Relaxed structures: Pm-3m CsBr(110) on Fd-3m Si(110)

3 cells of CsBr(110) on 4 of Si(110), with [1-11] along [1-10]; the film is strained by +3.8% and +3.8% in the plane and −2.2% along its normal. The learned potential PET-MAD placed the film on the substrate, for up to three pairs of terminations. DFT then relaxed up to 6 Å on each side of the interface, with the rest of the substrate held and the rest of the film rigid, and the same atoms of each slab alone.

The interface (18 Br, 18 Cs, 8 H and 96 Si atoms), relaxed in r2SCAN+rVV10:
140
Lattice="7.6806 0 0 0 10.862 0 0 0 53.76" pbc="T T F"
H 0.008 2.223 6.545
H 3.848 2.223 6.545
H 1.932 4.58 6.545
H 5.772 4.58 6.545
H 0.008 7.654 6.545
H 3.848 7.654 6.545
H 1.932 10.011 6.545
H 5.772 10.011 6.545
Si 1.927 0.02 7.76
Si 5.768 0.02 7.76
Si 0.008 1.355 7.761
Si 3.849 1.355 7.761
Si 1.927 5.451 7.76
Si 5.768 5.451 7.76
Si 0.008 6.786 7.761
Si 3.849 6.786 7.761
Si 0.006 2.723 9.661
Si 3.846 2.723 9.661
Si 1.927 4.077 9.659
Si 5.767 4.077 9.659
Si 0.006 8.154 9.661
Si 3.846 8.154 9.661
Si 1.927 9.508 9.659
Si 5.767 9.508 9.659
Si 1.922 0.004 11.574
Si 5.763 0.004 11.574
Si 0.004 1.359 11.573
Si 3.844 1.359 11.573
Si 1.922 5.435 11.574
Si 5.763 5.435 11.574
Si 0.004 6.79 11.573
Si 3.844 6.79 11.573
Si 0 2.716 13.488
Si 3.84 2.716 13.488
Si 1.92 4.073 13.488
Si 5.76 4.073 13.488
Si 0 8.146 13.488
Si 3.84 8.146 13.488
Si 1.92 9.504 13.488
Si 5.76 9.504 13.488
Si 1.92 0 15.408
Si 5.76 0 15.408
Si 0 1.358 15.408
Si 3.84 1.358 15.408
Si 1.92 5.431 15.408
Si 5.76 5.431 15.408
Si 0 6.789 15.408
Si 3.84 6.789 15.408
Si 0 2.716 17.328
Si 3.84 2.716 17.328
Si 1.92 4.073 17.328
Si 5.76 4.073 17.328
Si 0 8.146 17.328
Si 3.84 8.146 17.328
Si 1.92 9.504 17.328
Si 5.76 9.504 17.328
Si 1.92 0 19.248
Si 5.76 0 19.248
Si 0 1.358 19.248
Si 3.84 1.358 19.248
Si 1.92 5.431 19.248
Si 5.76 5.431 19.248
Si 0 6.789 19.248
Si 3.84 6.789 19.248
Si 0 2.716 21.168
Si 3.84 2.716 21.168
Si 1.92 4.073 21.168
Si 5.76 4.073 21.168
Si 0 8.146 21.168
Si 3.84 8.146 21.168
Si 1.92 9.504 21.168
Si 5.76 9.504 21.168
Si 1.92 0 23.088
Si 5.76 0 23.088
Si 0 1.358 23.088
Si 3.84 1.358 23.088
Si 1.92 5.431 23.088
Si 5.76 5.431 23.088
Si 0 6.789 23.088
Si 3.84 6.789 23.088
Si 0.002 2.677 25.037
Si 3.84 2.681 25.033
Si 1.919 4.044 25.002
Si 5.764 4.039 24.993
Si 3.84 8.162 25.004
Si 7.679 8.166 25.01
Si 1.919 9.533 25.037
Si 5.76 9.531 25.031
Si 5.755 5.442 26.909
Si 1.93 5.451 26.92
Si 3.843 6.783 26.911
Si 7.679 6.759 26.938
Si 3.841 1.333 26.972
Si 7.677 1.357 26.993
Si 1.907 10.835 27.01
Si 5.775 10.837 26.995
Si 5.81 3.629 28.335
Si 1.913 3.663 28.376
Si 7.657 8.594 28.352
Si 3.846 8.28 28.687
Si 3.855 2.542 29.017
Si 1.935 9.627 29.049
Si 5.727 9.662 29.039
Si 0.019 2.502 29.123
Br 3.88 6.901 30.628
Cs 2.219 0.911 32.108
Cs 7.572 7.886 32.141
Cs 5.257 3.845 32.274
Br 1.216 4.383 32.413
Br 6.259 0.445 32.598
Br 6.176 6.084 35.144
Br 1.324 9.512 35.153
Br 3.726 2.392 35.305
Cs 7.63 2.365 35.271
Cs 2.446 5.945 35.298
Cs 5.007 9.66 35.342
Cs 2.464 0.562 38.193
Br 6.305 0.562 38.193
Br 1.184 4.183 38.193
Cs 5.024 4.183 38.193
Br 3.744 7.803 38.193
Cs 7.585 7.803 38.193
Br 3.744 2.372 41.148
Cs 7.585 2.372 41.148
Cs 2.464 5.993 41.148
Br 6.305 5.993 41.148
Br 1.184 9.614 41.148
Cs 5.024 9.614 41.148
Cs 2.476 0.57 44.114
Br 6.296 0.557 44.117
Br 1.176 4.178 44.117
Cs 5.036 4.191 44.114
Br 3.736 7.798 44.117
Cs 7.596 7.812 44.114
Br 3.743 2.372 47.071
Cs 7.585 2.373 47.055
Cs 2.464 5.994 47.055
Br 6.303 5.992 47.071
Br 1.183 9.613 47.071
Cs 5.024 9.614 47.055

The strained slab of Pm-3m CsBr(110) alone (18 Br and 18 Cs atoms), relaxed in r2SCAN+rVV10:
36
Lattice="7.6806 0 0 0 10.862 0 0 0 28" pbc="T T F"
Br 6.31 0.543 6.582
Cs 2.483 0.551 6.611
Br 1.185 4.169 6.588
Cs 5.04 4.168 6.606
Br 3.75 7.789 6.583
Cs 7.599 7.792 6.602
Br 3.753 2.351 9.544
Cs 7.579 2.351 9.548
Br 6.302 5.971 9.544
Cs 2.467 5.971 9.551
Br 1.198 9.59 9.55
Cs 5.04 9.582 9.552
Cs 2.474 0.536 12.54
Br 6.315 0.536 12.54
Br 1.194 4.157 12.54
Cs 5.035 4.157 12.54
Br 3.754 7.777 12.54
Cs 7.595 7.777 12.54
Br 3.754 2.346 15.495
Cs 7.595 2.346 15.495
Cs 2.474 5.967 15.495
Br 6.315 5.967 15.495
Br 1.194 9.588 15.495
Cs 5.035 9.588 15.495
Cs 2.486 0.544 18.461
Br 6.306 0.531 18.464
Br 1.186 4.152 18.464
Cs 5.046 4.165 18.461
Br 3.746 7.772 18.464
Cs 7.606 7.786 18.461
Br 3.753 2.346 21.418
Cs 7.595 2.347 21.402
Cs 2.474 5.968 21.402
Br 6.313 5.966 21.418
Br 1.193 9.587 21.418
Cs 5.034 9.589 21.402
